Relaxed structures from a DFT study of the gas-phase ligand exchange NbBr5 + BH3 → NbHBr4 + BH2Br

They can include metastable forms and fragments. Learned potentials proposed many of the starting structures.

An intermediate (1 B, 5 Br, 3 H and 1 Nb atoms, singlet), relaxed in ωB97X-D3(BJ):
10
pbc="F F F"
Nb -0.509 0.21 0.948
Br 0.663 2.328 0.674
Br -1.21 -2.105 0.647
Br -2.586 1.082 1.749
Br 0.876 -0.386 2.817
Br -1.169 0.504 -1.558
B 0.751 -0.309 -1.427
H 0.96 -0.406 -0.164
H 1.52 0.506 -1.837
H 0.703 -1.424 -1.849
